Relaxed surfaces of TiSi6Zr3Te2In4 (Pm)

Miller indices refer to the conventional cell with roughly a = 10.9 Å, b = 3.6 Å, c = 25.1 Å, beta = 90.1°. A slab's termination, or an adsorbate's site, needn't be the most stable one. Unless it was free, the lattice is the bulk crystal's, which may come from another functional.

A (001) slab (12 In, 18 Si, 6 Te, 3 Ti and 9 Zr atoms), relaxed in r2SCAN+rVV10 with the first 28 atoms held:
48
Lattice="3.6191 0 0 0 10.8507 0 0 0 37.6971" pbc="T T F"
In 1.81 1.785 12.928
In 0 4.518 12.891
In 1.81 7.197 12.879
In 0 9.902 12.886
Te 0 3.63 15.994
Te 0 7.235 15.997
Te 0 10.831 15.999
Zr 1.81 1.808 17.422
Zr 1.81 5.431 17.444
Zr 1.81 9.034 17.448
Si 1.81 0.001 19.537
Si 0 1.807 19.532
Si 1.81 3.613 19.535
Si 0 5.424 19.545
Si 1.81 7.231 19.548
Si 0 9.041 19.545
Ti 0 0.003 21.539
Ti 0 3.613 21.537
Ti 0 7.232 21.546
Si 1.81 1.808 22.073
Si 1.81 5.422 22.075
Si 1.81 9.042 22.074
Si 0 1.81 23.64
Si 0 5.422 23.642
Si 0 9.04 23.642
Zr 1.81 0 24.469
Zr 1.81 3.617 24.478
Zr 1.81 7.23 24.476
In 0 6.415 7.434
In 1.81 3.606 7.528
In 0 0.938 7.564
In 1.81 9.115 7.564
In 1.81 5.457 10.093
In 1.81 0.047 10.245
In 0 2.734 10.249
In 0 8.116 10.187
Si 0 0.002 26.649
Si 1.81 1.809 26.642
Si 1.81 5.427 26.645
Si 1.81 9.044 26.64
Si 0 3.618 26.653
Si 0 7.235 26.651
Zr 0 1.811 28.777
Zr 0 5.429 28.778
Zr 0 9.046 28.774
Te 1.81 0.003 30.208
Te 1.81 3.62 30.209
Te 1.81 7.239 30.208

A (001) slab (12 In, 18 Si, 6 Te, 3 Ti and 9 Zr atoms), relaxed in r2SCAN+rVV10 with the first 28 atoms held:
48
Lattice="3.6191 0 0 0 10.8507 0 0 0 37.6947" pbc="T T F"
Ti 0 0.003 13.045
Ti 0 3.613 13.044
Ti 0 7.232 13.052
Si 1.81 1.808 13.58
Si 1.81 5.422 13.581
Si 1.81 9.042 13.581
Si 0 1.81 15.146
Si 0 5.422 15.149
Si 0 9.04 15.149
Zr 1.81 0 15.975
Zr 1.81 3.617 15.984
Zr 1.81 7.23 15.982
Si 0 0.001 18.146
Si 1.81 1.807 18.143
Si 1.81 9.041 18.142
Si 0 3.619 18.159
Si 1.81 5.424 18.156
Si 0 7.231 18.157
Zr 0 1.8 20.259
Zr 0 5.424 20.281
Zr 0 9.048 20.254
Te 1.81 3.602 21.703
Te 1.81 7.251 21.698
Te 1.81 10.847 21.701
In 0 0.041 24.811
In 1.81 2.721 24.805
In 0 5.451 24.767
In 1.81 8.177 24.81
Te 0 0.001 7.486
Te 0 3.62 7.485
Te 0 7.236 7.486
Zr 1.81 1.811 8.927
Zr 1.81 5.428 8.929
Zr 1.81 9.044 8.93
Si 1.81 0 11.046
Si 0 1.808 11.043
Si 1.81 3.617 11.045
Si 0 5.426 11.046
Si 1.81 7.234 11.049
Si 0 9.042 11.047
In 1.81 4.497 27.45
In 0 7.183 27.455
In 1.81 9.964 27.508
In 0 1.773 27.602
In 1.81 6.289 30.138
In 0 8.965 30.134
In 0 3.619 30.171
In 1.81 0.814 30.261

A (310) slab (60 In, 90 Si, 30 Te, 15 Ti and 45 Zr atoms), relaxed in r2SCAN+rVV10 with the first 75 atoms held:
240
Lattice="15.3499 0 0 -0.5476 25.7664 0 0 0 27.6816" pbc="T T F"
In 7.766 15.819 11.416
In 5.764 10.454 11.858
In 0.719 13.154 11.988
In 10.939 15.793 12.031
Si 0.733 22.449 12.199
Si 3.29 22.445 12.198
Si 5.846 22.447 12.196
Si 8.406 22.457 12.198
Si 10.964 22.46 12.197
Si 13.523 22.457 12.198
Si 3.839 0.785 12.287
Si 8.953 0.787 12.284
Si 14.07 0.787 12.284
Zr 1.28 1.614 12.303
Zr 6.397 1.622 12.304
Zr 11.51 1.62 12.301
Zr 3.832 5.896 12.388
Zr 8.954 5.918 12.394
Zr 14.076 5.891 12.398
Te 1.278 7.338 12.423
Te 6.386 7.341 12.414
Te 11.526 7.335 12.438
In 8.973 10.403 12.508
In 3.904 13.202 12.615
In 14.132 15.786 12.665
In 12.18 10.432 13.158
In 7.064 13.016 13.214
In 1.994 15.814 13.321
Te 4.578 18.879 13.411
Te 9.686 18.883 13.403
Te 14.789 18.884 13.389
Zr 2.01 20.307 13.432
Zr 7.132 20.329 13.437
Zr 12.239 20.333 13.428
Ti 4.566 24.422 13.517
Ti 9.684 24.43 13.519
Ti 14.804 24.423 13.522
Si 2.011 24.958 13.531
Si 7.125 24.959 13.529
Si 12.244 24.959 13.531
Si 0 3.757 13.629
Si 2.557 3.754 13.628
Si 5.118 3.77 13.631
Si 7.674 3.766 13.628
Si 10.231 3.767 13.626
Si 12.791 3.752 13.628
In 0.029 10.419 13.799
In 10.247 13.063 13.84
In 5.206 15.764 13.974
In 3.204 10.4 14.416
In 13.509 13.099 14.545
In 8.379 15.739 14.588
Si 1.279 0.73 14.845
Si 6.393 0.732 14.841
Si 11.51 0.733 14.842
Si 0.73 22.39 14.755
Si 3.286 22.392 14.754
Si 5.846 22.403 14.755
Si 8.404 22.406 14.755
Si 10.963 22.403 14.756
Si 13.523 22.394 14.757
Zr 3.837 1.568 14.862
Zr 8.95 1.566 14.858
Zr 14.07 1.559 14.861
Zr 1.272 5.842 14.946
Zr 11.516 5.837 14.956
Zr 6.394 5.864 14.952
Te 3.826 7.286 14.972
Te 8.966 7.28 14.995
Te 14.068 7.284 14.981
In 6.413 10.348 15.066
In 1.344 13.148 15.173
In 11.572 15.732 15.223
In 9.62 10.378 15.716
In 4.504 12.962 15.771
Te 9.701 19.646 7.689
Te 4.577 19.65 7.7
Te 14.806 19.726 7.656
In 8.566 12.742 8.13
In 3.553 16.503 8.215
Si 1.998 25.087 8.426
Si 7.112 25.098 8.423
Si 12.23 25.077 8.42
In 11.775 13.046 8.537
In 6.672 15.718 8.504
Zr 2.006 20.611 8.452
Zr 7.158 20.576 8.476
Zr 12.252 20.612 8.451
In 1.652 10.642 8.562
Ti 4.579 24.596 8.616
Ti 9.687 24.596 8.609
Ti 14.811 24.604 8.609
Si 5.165 3.627 8.665
Si 0.04 3.658 8.671
Si 2.58 3.736 8.675
Si 7.708 3.749 8.674
Si 10.293 3.66 8.677
Si 12.831 3.787 8.679
In 4.727 10.13 8.982
In 9.895 15.709 9.026
In 14.801 12.737 9.142
Si 1.227 1.121 9.348
Si 6.347 1.131 9.345
Si 11.462 1.085 9.369
Te 3.844 7.152 9.505
Te 8.932 7.17 9.469
Te 14.092 7.243 9.567
In 7.945 10.081 9.583
In 2.997 13.312 9.589
In 13.272 15.7 9.663
Si 0.757 22.638 9.675
Si 3.277 22.621 9.661
Si 5.875 22.616 9.667
Si 8.392 22.621 9.659
Si 10.99 22.635 9.674
Si 13.506 22.639 9.661
Zr 3.789 1.571 9.781
Zr 8.911 1.587 9.781
Zr 14.02 1.584 9.776
Zr 1.285 5.808 9.823
Zr 6.387 5.8 9.806
Zr 11.522 5.836 9.838
In 11.295 10.347 10.101
In 6.11 13.163 10.161
In 1.004 15.806 10.226
Te 1.978 18.931 10.705
Te 7.138 18.928 10.747
Te 12.249 18.934 10.705
In 14.461 10.039 10.799
Zr 4.569 20.393 10.832
Zr 9.693 20.418 10.832
Zr 14.795 20.425 10.818
In 9.52 13.064 10.966
Si -0.478 25.14 11.003
Si 4.642 25.141 11.005
Si 9.752 25.135 11.004
Si 0.005 3.782 11.106
Si 2.552 3.775 11.106
Si 5.118 3.78 11.106
Si 7.671 3.785 11.107
Si 10.237 3.798 11.108
Si 12.784 3.785 11.106
In 4.469 15.939 11.058
Ti 2.03 24.518 11.066
Ti 7.143 24.517 11.06
Ti 12.257 24.528 11.063
In 2.536 10.417 11.493
In 12.735 13.037 11.565
In 14.824 15.711 15.664
In 13.05 10.303 16.032
In 7.731 13.077 16.039
Si 4.56 24.926 16.05
Te 2.018 18.888 16.071
Te 7.11 18.896 16.09
Te 12.242 18.87 16.054
Zr 4.567 20.284 16.079
Zr 9.681 20.273 16.063
Zr 14.804 20.261 16.073
Ti 2.003 24.384 16.051
Ti 7.12 24.389 16.053
Ti 12.238 24.383 16.055
Si 9.677 24.926 16.053
Si 14.795 24.923 16.052
Si -0.007 3.686 16.202
Si 2.554 3.691 16.209
Si 5.11 3.696 16.198
Si 7.669 3.69 16.206
Si 10.227 3.683 16.201
Si 12.787 3.681 16.209
In 2.912 15.824 16.173
In 0.954 10.482 16.638
In 6.245 15.901 16.969
In 11.729 13.132 17.099
Si 0.749 22.399 17.26
Si 3.281 22.406 17.268
Si 5.863 22.409 17.263
Si 8.394 22.401 17.267
Si 10.98 22.399 17.257
Si 13.511 22.391 17.264
Si 3.796 0.605 17.404
Si 8.913 0.605 17.405
Si 14.03 0.599 17.407
Zr 11.499 1.449 17.392
Zr 1.265 1.454 17.395
Zr 6.381 1.456 17.389
Zr 8.952 5.734 17.579
Zr 14.06 5.74 17.572
Zr 3.838 5.754 17.571
In 4.389 10.302 17.602
In 9.6 16.229 17.615
Te 1.273 7.214 17.668
Te 6.408 7.232 17.695
Te 11.5 7.226 17.699
In 14.76 13.354 17.943
In 7.57 10.54 18.104
In 2.483 12.998 18.238
In 12.855 16.007 18.212
In 10.86 10.421 18.541
Ti -0.496 24.405 18.545
Ti 4.625 24.419 18.546
Ti 9.74 24.409 18.547
In 0.747 16.134 18.562
Zr 2.032 20.41 18.619
Zr 7.13 20.404 18.612
Zr 12.248 20.385 18.593
Si 7.665 3.539 18.741
Si 10.226 3.542 18.734
Si 12.781 3.54 18.744
Si -0.008 3.551 18.739
Si 2.548 3.552 18.74
Si 5.108 3.552 18.735
In 5.697 13.231 18.747
In 9.051 13.454 18.66
In 14.072 10.536 18.902
Te 9.683 18.993 18.901
Si 2.064 24.73 18.923
Si 7.182 24.73 18.925
Si 12.296 24.716 18.927
Te 4.57 19.048 18.999
Te 14.825 19.072 18.964
In 3.846 16.005 19.059
In 1.946 9.943 19.511
Si 0.751 22.506 19.682
Si 5.868 22.512 19.684
Si 8.402 22.537 19.704
Si 10.978 22.479 19.677
Si 13.505 22.534 19.699
Si 3.285 22.557 19.703
Zr 3.839 1.378 19.88
Zr 8.959 1.37 19.884
Zr 14.074 1.371 19.882
Zr 1.259 5.573 19.947
Zr 6.381 5.563 19.949
Zr 11.497 5.557 19.953
Si 1.284 0.549 20.077
Si 11.52 0.541 20.074
Si 6.402 0.558 20.073
Te 8.941 6.347 20.802
Te 3.82 6.384 20.78
Te 14.054 6.408 20.771

A (310) slab (60 In, 90 Si, 30 Te, 15 Ti and 45 Zr atoms), relaxed in r2SCAN+rVV10 with the first 94 atoms held:
240
Lattice="15.3499 0 0 -0.5476 25.7664 0 0 0 27.7333" pbc="T T F"
In 10.939 15.793 11.432
Si 0.733 22.449 11.601
Si 3.29 22.445 11.599
Si 5.846 22.447 11.598
Si 8.406 22.457 11.599
Si 10.964 22.46 11.599
Si 13.523 22.457 11.6
Si 3.839 0.785 11.689
Si 8.953 0.787 11.685
Si 14.07 0.787 11.686
Zr 1.28 1.614 11.705
Zr 6.397 1.622 11.706
Zr 11.51 1.62 11.702
Zr 3.832 5.896 11.79
Zr 8.954 5.918 11.796
Zr 14.076 5.891 11.8
Te 1.278 7.338 11.825
Te 6.386 7.341 11.816
Te 11.526 7.335 11.839
In 8.973 10.403 11.91
In 3.904 13.202 12.017
In 14.132 15.786 12.067
In 12.18 10.432 12.56
In 7.064 13.016 12.615
In 1.994 15.814 12.722
Te 4.578 18.879 12.813
Te 9.686 18.883 12.805
Te 14.789 18.884 12.79
Zr 2.01 20.307 12.834
Zr 7.132 20.329 12.839
Zr 12.239 20.333 12.829
Ti 4.566 24.422 12.919
Ti 9.684 24.43 12.92
Ti 14.804 24.423 12.924
Si 2.011 24.958 12.933
Si 7.125 24.959 12.931
Si 12.244 24.959 12.933
Si 0 3.757 13.031
Si 2.557 3.754 13.029
Si 5.118 3.77 13.032
Si 7.674 3.766 13.03
Si 10.231 3.767 13.028
Si 12.791 3.752 13.029
In 0.029 10.419 13.201
In 10.247 13.063 13.242
In 5.206 15.764 13.375
In 3.204 10.4 13.818
In 13.509 13.099 13.947
In 8.379 15.739 13.99
Si 1.279 0.73 14.246
Si 6.393 0.732 14.243
Si 11.51 0.733 14.244
Si 0.73 22.39 14.157
Si 3.286 22.392 14.155
Si 5.846 22.403 14.157
Si 8.404 22.406 14.156
Si 10.963 22.403 14.157
Si 13.523 22.394 14.159
Zr 3.837 1.568 14.264
Zr 8.95 1.566 14.26
Zr 14.07 1.559 14.263
Zr 1.272 5.842 14.348
Zr 11.516 5.837 14.358
Zr 6.394 5.864 14.353
Te 3.826 7.286 14.374
Te 8.966 7.28 14.397
Te 14.068 7.284 14.382
In 6.413 10.348 14.468
In 1.344 13.148 14.575
In 11.572 15.732 14.625
In 9.62 10.378 15.118
In 4.504 12.962 15.173
In 14.784 15.76 15.28
Te 12.229 18.83 15.348
Te 2.018 18.825 15.371
Te 7.126 18.828 15.362
Zr 4.572 20.275 15.397
Zr 9.679 20.279 15.387
Zr 14.801 20.253 15.392
Ti 2.006 24.368 15.477
Ti 7.124 24.376 15.478
Ti 12.244 24.369 15.481
Si 4.565 24.905 15.489
Si 9.684 24.904 15.491
Si 14.801 24.903 15.491
Si -0.003 3.699 15.587
Si 2.559 3.715 15.59
Si 5.114 3.712 15.587
Si 7.671 3.713 15.586
Si 10.231 3.698 15.587
Si 12.79 3.702 15.588
In 12.819 10.365 15.758
In 7.687 13.009 15.8
In 0.644 10.345 16.375
Te 4.583 19.735 7.054
Te 9.699 19.688 7.075
Te 14.809 19.724 7.057
Si 1.999 25.077 7.826
Si 7.114 25.091 7.825
Si 12.231 25.084 7.823
Zr 2.02 20.608 7.853
Zr 7.146 20.601 7.853
Zr 12.255 20.611 7.852
Ti 4.579 24.596 8.015
Ti 9.691 24.597 8.011
Ti 14.81 24.601 8.011
Si 5.169 3.637 8.073
Si 0.047 3.662 8.074
Si 10.295 3.658 8.077
Si 2.594 3.756 8.079
Si 7.716 3.762 8.076
Si 12.831 3.789 8.082
In 11.795 13.321 8.111
In 6.462 16.288 8.262
In 4.597 10.184 8.746
In 9.576 15.662 8.727
Si 1.229 1.099 8.761
Si 6.347 1.116 8.753
Si 11.462 1.096 8.765
In 14.968 12.668 8.804
Te 3.847 7.201 8.877
Te 8.941 7.207 8.916
Te 14.085 7.229 8.961
In 2.801 12.945 8.994
In 13.399 15.904 9.029
In 7.676 10.072 9.124
Si 0.759 22.638 9.077
Si 3.277 22.626 9.066
Si 5.876 22.626 9.077
Si 8.392 22.626 9.065
Si 10.994 22.636 9.076
Si 13.508 22.636 9.065
Zr 3.79 1.576 9.181
Zr 8.909 1.588 9.181
Zr 14.023 1.587 9.177
Zr 1.289 5.815 9.228
Zr 6.393 5.811 9.211
Zr 11.515 5.837 9.24
In 11.213 10.497 9.486
In 6.009 13.2 9.542
In 1.067 15.675 9.79
In 9.085 12.854 9.898
In 14.246 10 10.142
Te 1.994 18.922 10.101
Te 7.13 18.939 10.126
Te 12.251 18.921 10.101
In 4.138 15.873 10.221
Zr 4.567 20.401 10.225
Zr 9.694 20.416 10.227
Zr 14.802 20.421 10.219
Si -0.48 25.136 10.407
Si 4.64 25.138 10.407
Si 9.753 25.138 10.405
Si 0.006 3.785 10.507
Si 2.554 3.778 10.506
Si 5.118 3.787 10.508
Si 7.67 3.789 10.505
Si 10.236 3.797 10.509
Si 12.784 3.785 10.507
Ti 2.029 24.52 10.468
Ti 7.143 24.521 10.463
Ti 12.259 24.527 10.464
In 2.155 10.3 10.797
In 12.626 13.132 11.051
In 7.544 15.69 11.147
In 5.553 10.372 11.603
In 0.652 13.067 11.664
In 2.799 15.837 15.623
In 11.12 13.093 16.16
In 6.101 15.781 16.265
Si 0.746 22.373 16.648
Si 5.865 22.381 16.649
Si 10.981 22.374 16.648
In 3.972 10.272 16.734
Si 3.279 22.376 16.656
Si 8.395 22.378 16.655
Si 13.511 22.361 16.654
Si 3.796 0.592 16.813
Si 8.912 0.594 16.813
Si 14.031 0.59 16.816
Zr 1.267 1.457 16.797
Zr 6.38 1.459 16.793
Zr 11.501 1.45 16.794
Zr 8.963 5.738 16.978
Zr 14.066 5.744 16.965
Zr 3.837 5.766 16.966
In 9.419 16.135 17.03
Te 1.267 7.227 17.057
Te 6.421 7.22 17.083
Te 11.509 7.222 17.098
In 14.564 13.276 17.229
In 7.442 10.362 17.536
In 2.325 13.142 17.574
In 12.537 15.796 17.717
Zr 12.244 20.331 17.936
Zr 7.135 20.354 17.947
Zr 2.018 20.362 17.963
Ti -0.496 24.376 17.961
Ti 4.627 24.385 17.962
Ti 9.745 24.381 17.965
Si 7.669 3.544 18.137
Si 10.231 3.542 18.134
Si 12.785 3.543 18.134
Si -0.006 3.555 18.137
Si 2.55 3.561 18.141
Si 5.111 3.561 18.138
In 10.495 10.364 18.097
In 0.645 16.058 18.11
In 5.436 12.858 18.222
Te 9.674 18.959 18.238
Te 14.818 19.012 18.28
Te 4.566 19.056 18.305
Si 2.065 24.7 18.336
Si 7.187 24.699 18.339
Si 12.3 24.692 18.341
In 8.968 13.421 18.563
In 3.742 16.026 18.556
In 13.99 10.537 18.707
In 12.001 13.016 19.124
Si 0.744 22.445 19.071
Si 10.975 22.417 19.065
Si 3.276 22.504 19.092
Si 5.875 22.451 19.069
Si 8.404 22.479 19.09
Si 13.504 22.475 19.088
In 1.942 10.505 19.183
Zr 3.841 1.374 19.278
Zr 8.96 1.366 19.283
Zr 14.076 1.369 19.283
Zr 1.25 5.589 19.328
Zr 6.397 5.568 19.348
In 6.747 15.535 19.259
Zr 11.504 5.557 19.353
Si 1.287 0.529 19.475
Si 6.403 0.535 19.472
Si 11.522 0.526 19.473
In 5.076 9.582 19.527
Te 3.824 6.466 20.142
Te 8.948 6.394 20.177
Te 14.056 6.438 20.164

A (212) slab (48 In, 72 Si, 24 Te, 12 Ti and 36 Zr atoms), relaxed in r2SCAN+rVV10 with the first 68 atoms held:
192
Lattice="13.0434 0 0 3.3724 26.5561 0 0 0 26.4555" pbc="T T F"
Ti 9.031 0.403 11.164
Si 3.374 24.907 11.168
Zr 5.021 3.368 11.392
Si 1.005 5.606 11.433
Zr 4.874 22.626 11.629
Si 2.511 2.444 11.676
Si 13.91 24.782 11.655
Si 6.525 0.8 11.783
Te 10.026 9.17 11.801
Te 15.416 21.096 11.768
Si 11.542 5.483 11.921
Zr 7.522 7.646 11.941
Ti 4.019 0.159 12.142
In 2.797 12.298 12.099
In 6.059 12.299 12.1
In 9.293 12.297 12.081
In 12.568 12.258 12.081
Si 11.399 24.65 12.138
Zr 13.044 3.131 12.365
Si 9.036 5.364 12.41
In 4.592 17.718 12.448
In 11.148 17.718 12.472
In 14.38 17.711 12.45
In 7.87 17.756 12.469
Si 10.536 2.2 12.649
Zr 12.912 22.377 12.609
Si 8.893 24.526 12.626
Te 10.409 20.847 12.747
Si 1.508 0.557 12.757
Te 5.018 8.922 12.781
Si 6.524 5.227 12.891
Zr 2.517 7.395 12.921
Si 6.386 24.408 13.114
Ti 15.414 26.479 13.114
Zr 8.03 2.888 13.341
Si 4.017 5.108 13.38
Si 5.522 1.954 13.625
Zr 7.889 22.112 13.574
Si 3.875 24.294 13.602
Si 9.532 0.314 13.729
In 10.823 14.561 13.7
In 14.067 14.623 13.704
Te 5.365 20.613 13.704
Te 13.062 8.673 13.765
In 4.361 14.66 13.766
In 7.607 14.723 13.771
Si 1.507 4.982 13.864
Zr 10.537 7.179 13.897
Si 14.409 24.176 14.089
Ti 10.395 26.227 14.085
Zr 3.013 2.636 14.312
Si 12.04 4.875 14.354
Zr 2.866 21.895 14.549
Si 0.502 1.713 14.597
Si 11.901 24.051 14.576
Si 4.517 0.069 14.704
Te 8.017 8.439 14.722
Te 13.408 20.365 14.688
Si 9.533 4.752 14.841
Zr 5.514 6.914 14.861
In 10.56 11.527 15.001
In 4.051 11.568 15.02
In 7.285 11.565 15.002
In 13.832 11.567 15.019
Si 9.391 23.919 15.058
Ti 5.383 25.984 15.062
Zr 11.035 2.4 15.285
Si 7.028 4.633 15.331
Te 3.909 9.862 7.422
Si 9.498 3.158 7.467
Te 9.279 22.76 7.47
Zr 11.975 4.282 7.64
Si 0.425 2.011 7.857
Si 9.49 5.499 7.965
Zr 11.83 23.681 7.953
Si 7.807 25.944 7.988
Si 5.345 6.174 8.115
In 12.075 15.243 8.072
Zr 1.577 8.554 8.2
Te 11.93 9.588 8.271
In 7.907 15.37 8.292
Ti 11.021 1.182 8.416
In 4.698 15.191 8.384
Zr 7.023 4.052 8.534
Si 2.974 6.264 8.544
Si 5.366 25.71 8.477
Si 4.511 3.102 8.609
In 15.012 16.707 8.619
Te 4.285 21.966 8.593
Si 8.425 1.43 8.705
Zr 6.821 23.476 8.753
Si 15.923 25.563 8.758
Si 13.561 6.148 8.889
Zr 9.622 8.141 9.095
In 4.377 12.247 9.221
Si 13.42 25.441 9.166
Ti 5.958 0.92 9.311
Te 7.091 9.252 9.272
In 14.469 13.279 9.288
Zr 1.988 3.797 9.428
In 7.703 12.4 9.437
In 11.073 12.53 9.373
In 9.723 17.813 9.488
Si 3.421 1.247 9.614
Si 11.192 6.005 9.599
In 3.783 19.023 9.63
Te 12.473 21.537 9.629
Zr 14.952 23.158 9.735
Si 10.911 25.363 9.702
Si 12.513 2.901 9.776
In 12.667 18.213 9.849
In 6.704 18.323 9.771
Zr 4.496 8.094 9.904
Si 8.438 5.879 10.115
Ti 0.968 0.729 10.245
Si 8.378 25.17 10.229
Zr 9.994 3.602 10.368
Si 5.999 5.819 10.434
Zr 9.903 22.871 10.563
Si 7.532 2.624 10.677
Te 7.388 21.36 10.683
Si 5.893 25.05 10.745
Si 11.516 1.008 10.848
Te 1.983 9.431 10.815
Si 3.479 5.691 10.936
Zr 12.532 7.895 10.941
In 9.497 15.203 11.014
In 6.246 15.241 11.076
In 12.659 15.205 11.085
In 2.998 15.343 11.168
In 9.416 17.289 15.08
In 12.641 17.26 15.126
In 5.987 17.108 15.157
In 2.868 17.521 15.204
Si 8.53 1.527 15.55
Si 6.883 23.798 15.54
Zr 10.928 21.663 15.561
Si 15.888 26.487 15.662
Si 4.567 4.507 15.79
Te 2.979 8.193 15.789
Te 8.421 20.178 15.784
Zr 13.545 6.64 15.937
Si 4.374 23.699 15.967
Ti 13.421 25.806 15.976
Si 1.96 4.369 16.233
Zr 5.986 2.129 16.323
In 2.575 14.133 16.368
Si 14.898 23.643 16.438
In 12.285 14.193 16.494
In 9.101 14.43 16.519
In 5.896 14.055 16.605
Zr 5.861 21.45 16.635
Si 10.893 26.239 16.598
Si 3.523 0.991 16.661
Si 12.579 4.146 16.809
Zr 8.506 6.381 16.766
Te 11.007 7.946 16.931
Si 12.424 23.547 16.947
Ti 8.414 25.543 16.934
Te 3.312 20.052 16.956
Zr 1.058 1.821 17.192
Si 10.044 4.057 17.4
Zr 13.875 21.365 17.44
Si 9.88 23.429 17.491
In 5.697 10.755 17.599
Si 7.601 3.965 17.689
Zr 3.544 6.128 17.704
In 2.414 11.017 17.653
In 12.147 11.272 17.665
In 8.825 11.586 17.7
Si 11.599 0.958 17.773
Si 3.429 3.105 17.766
In 14.072 16.581 17.787
Ti 3.404 25.318 17.778
Si 5.905 25.754 17.843
Te 6.069 7.636 17.851
In 4.233 16.426 17.908
In 10.838 16.959 17.855
In 7.331 17.223 17.941
Si 7.376 23.385 17.939
Zr 9.003 1.56 18.133
Si 5.346 4.293 18.273
Te 11.462 20.132 18.326
Si 4.796 23.287 18.3
Zr 8.8 21.142 18.404
Si 6.52 0.503 18.577
Zr 11.669 5.77 18.581
Ti 11.416 25.059 18.688
Si 13.898 25.596 18.652
Si 15.166 23.352 18.829
Te 1.16 6.774 19.102
Te 6.463 19.855 19.198

A (012) slab (36 In, 54 Si, 18 Te, 9 Ti and 27 Zr atoms), relaxed in r2SCAN+rVV10 with the first 58 atoms held:
144
Lattice="10.8507 0 0 -0.7746 26.7582 0 0 0 25.7265" pbc="T T F"
In 1.011 15.706 10.984
In 6.422 15.659 10.971
Si 1.033 22.554 11.029
Si 4.649 22.567 11.032
Si 8.266 22.566 11.032
Si 1.807 3.125 11.208
Si 5.424 3.137 11.212
Si 9.041 3.124 11.208
In 0.041 10.034 11.27
In 5.451 9.991 11.258
Ti 2.838 24.484 11.571
Ti 6.457 24.492 11.573
Ti 10.079 24.486 11.571
In 7.253 12.579 11.985
In 1.901 12.688 12.016
Si 1.035 26.509 12.14
Si 4.648 26.511 12.14
Si 8.266 26.511 12.14
Te 7.251 6.547 12.17
Te -0.003 6.55 12.171
Te 3.602 6.553 12.172
Zr 1.033 20.033 12.2
Zr 4.657 20.054 12.206
Zr 8.26 20.058 12.207
In 3.744 15.182 12.716
In 9.128 15.176 12.715
Si 2.838 22.067 12.771
Si 6.457 22.08 12.775
Si 10.077 22.069 12.772
Si 0.001 2.638 12.951
Si 7.231 2.649 12.954
Si 3.619 2.651 12.955
In 2.721 9.538 13.01
In 8.177 9.543 13.012
Zr 1.8 4.672 13.523
Zr 5.424 4.694 13.529
Zr 9.048 4.668 13.522
Si 1.034 24.511 13.458
Si 4.648 24.512 13.459
Si 8.267 24.512 13.458
Te 2.855 18.168 13.556
Te 6.46 18.172 13.557
Te 10.057 18.173 13.557
In 4.561 12.032 13.711
In 10.057 12.139 13.741
Zr 0 0.059 14.106
Zr 3.617 0.067 14.109
Zr 7.23 0.065 14.108
In 1.011 14.727 14.468
In 6.422 14.68 14.455
Si 1.033 21.575 14.513
Si 4.649 21.588 14.516
Si 8.266 21.587 14.516
Si 1.807 2.146 14.693
Si 9.041 2.145 14.692
Si 5.424 2.158 14.696
In 5.451 9.012 14.742
In 0.041 9.055 14.754
Si 1.031 23.508 7.652
Si 4.652 23.517 7.654
Si 8.264 23.518 7.653
Te -0.018 6.38 7.871
In 1.038 14.941 7.978
In -0.069 9.294 8.239
Ti 2.841 25.449 8.217
Ti 10.076 25.449 8.217
Ti 6.456 25.455 8.215
Te 3.565 7.267 8.362
Si 1.81 0.555 8.488
Si 5.422 0.556 8.485
Si 9.039 0.557 8.488
Te 7.278 7.396 8.475
In 1.5 12.015 8.639
Zr 4.651 21.095 8.85
Zr 8.264 21.099 8.847
Zr 1.034 21.084 8.853
In 7.216 12.896 8.957
Si 2.839 23.073 9.274
Si 6.457 23.081 9.276
Si 10.076 23.073 9.275
In 3.761 15.661 9.525
In 9.107 15.718 9.456
Si -0.001 3.56 9.604
Si 3.624 3.596 9.596
Si 7.222 3.6 9.593
In 8.118 9.915 9.728
In 2.862 9.603 9.849
Te 2.853 19.079 9.923
Te 6.459 19.104 9.934
Te 10.063 19.094 9.929
Zr 1.799 5.623 10.025
Zr 9.043 5.635 10.028
Si 1.034 25.503 9.999
Si 4.648 25.507 10
Si 8.266 25.506 10
Zr 5.43 5.718 10.051
In 4.287 12.634 10.07
Zr -0.001 1.005 10.55
In 10.054 12.9 10.469
Zr 3.62 1.021 10.554
Zr 7.228 1.021 10.553
Ti 2.835 23.545 15.016
Ti 10.08 23.545 15.019
Ti 6.458 23.561 15.015
In 7.255 11.813 15.268
In 2.166 12.074 15.635
Si 1.035 25.501 15.624
Si 4.647 25.501 15.624
Si 8.267 25.5 15.625
Zr 1.026 19.053 15.695
Zr 4.661 19.142 15.735
Zr 8.259 19.13 15.733
Te -0.002 5.503 15.828
Te 3.607 5.526 15.834
Te 7.243 5.51 15.829
In 3.595 15.142 15.883
In 9.218 14.845 16.012
In 2.697 9.05 16.198
Si 2.841 21.22 16.173
Si 10.076 21.214 16.171
Si 6.459 21.261 16.158
In 8.204 8.969 16.252
Si 0 1.513 16.51
Si 3.617 1.521 16.512
Si 7.232 1.52 16.51
In 10.084 11.838 16.761
Zr 1.806 3.514 16.948
Zr 5.424 3.524 16.948
Zr 9.044 3.51 16.95
Si 1.037 23.597 17.027
Si 4.642 23.591 17.022
Si 8.27 23.591 17.023
In 4.934 12.697 17.083
Te 10.042 17.388 17.263
Te 2.879 17.493 17.362
In 6.553 15.366 17.478
Zr 2.843 25.731 17.543
Zr 6.455 25.729 17.541
Zr 10.076 25.725 17.544
In 5.429 9.772 17.744
Te 6.47 18.265 17.842
Si 1.805 1.084 18.115
Si 5.426 1.091 18.115
Si 9.042 1.08 18.114
